Relaxed crystal structures

TlAlO3 (P63/mmc), relaxed in r2SCAN:
{"group": "P6_3/mmc", "cell": {"a": 3.32, "c": 12.18}, "sites": [["Tl", "2a", 0, 0, 0], ["Al", "2c", "1/3", "2/3", 0.25], ["O", "2b", 0, 0, 0.25], ["O", "4f", "1/3", "2/3", 0.0963]]}

TlAlO3 (Pnma), relaxed in r2SCAN:
{"group": "Pnma", "cell": {"a": 5.303, "b": 7.512, "c": 5.19}, "sites": [["Tl", "4c", 0.0403, 0.25, 0.4872], ["Al", "4a", 0, 0, 0], ["O", "4c", 0.4658, 0.25, 0.5967], ["O", "8d", 0.2085, 0.5513, 0.7058]]}
